Relaxed surfaces of HfSi2O6 (C2/c)

Miller indices refer to the conventional cell with roughly a = 10.0 Å, b = 9.2 Å, c = 5.4 Å, beta = 109.3°. A slab's termination, or an adsorbate's site, needn't be the most stable one. Unless it was free, the lattice is the bulk crystal's, which may come from another functional.

A (11-1) slab (10 Hf, 60 O and 20 Si atoms), relaxed in r2SCAN with the first 36 atoms held:
90
Lattice="6.7174 0 0 -0.8 7.471 0 0 0 37.3065" pbc="T T F"
Si 2.325 1.734 14.283
O 1.099 0.641 14.493
Hf 5.677 1.203 14.723
O 3.725 1.271 14.922
O 1.867 3.129 14.953
O 0.009 4.973 14.953
O 3.404 5.612 15.542
Si 0.676 3.799 15.826
O 6.358 2.554 16.175
O 4.973 7.467 16.588
Si 3.938 6.221 16.937
O 1.21 4.408 17.221
O 1.689 1.278 17.841
O 4.605 5.047 17.809
O 2.747 6.891 17.81
Hf 6.455 1.346 18.04
O 4.315 1.909 18.27
Si 3.089 0.815 18.48
Si 1.021 4.284 18.827
O -0.205 3.19 19.036
Hf 4.373 3.753 19.267
O 6.223 0.051 19.497
O 2.421 3.82 19.466
O 0.564 5.678 19.497
O 2.9 0.691 20.085
Si -0.628 6.348 20.37
O 5.055 5.103 20.719
O 4.47 2.545 21.131
Si 3.435 1.3 21.481
O -0.093 6.957 21.765
O 4.101 0.126 22.353
O 2.243 1.969 22.353
O 0.386 3.827 22.384
Hf 5.151 3.895 22.584
O 3.012 4.458 22.814
Si 1.786 3.364 23.023
O 1.166 2.461 7.676
O 2.538 5.917 8.26
O 3.683 3.416 8.719
Hf 1.856 4.056 8.718
Si 0.565 1.47 8.78
O -0.004 7.36 8.848
O 5.689 1.711 8.971
O -0.445 4.256 9.159
Si 5.075 3.13 9.429
Si 2.78 6.41 9.804
O 1.327 2.162 10.176
Hf -0.471 6.011 10.232
O 4.301 6.127 10.275
O 3.225 0.417 10.407
O 1.667 5.317 10.422
O 4.751 3.102 11.02
Si 2.048 1.137 11.263
O 0.159 7.444 11.666
O -0.466 4.921 12.113
Si 5.225 3.682 12.438
O 2.492 1.865 12.639
O 5.906 2.506 13.289
O 4.014 4.334 13.288
O 2.204 6.244 13.317
Hf 0.255 6.274 13.512
O 4.824 6.832 13.731
Si 3.593 5.747 13.942
Si -0.283 6.822 23.364
O 5.204 5.737 23.575
Hf 3.055 6.295 23.795
O 0.097 0.765 24.018
O 4.921 2.593 24.018
O 1.106 6.325 23.99
O 1.619 3.233 24.667
Si 5.603 1.417 24.869
O 4.576 0.177 25.194
O 3.151 5.126 25.641
Si 2.063 3.961 26.044
O 6.077 1.996 26.287
O 0.885 4.682 26.899
O 1.644 7.252 26.885
O 5.727 6.442 27.031
O 2.784 2.937 27.131
Hf 3.781 6.558 27.075
Si 0.531 6.159 27.503
Si 5.752 1.968 27.877
O 4.556 0.843 28.148
O 5.138 3.388 28.335
Si 3.546 3.628 28.526
O 3.315 5.209 28.458
Hf 2.254 1.042 28.588
O 0.428 1.683 28.587
O 0.772 6.653 29.047
O 2.945 2.637 29.631
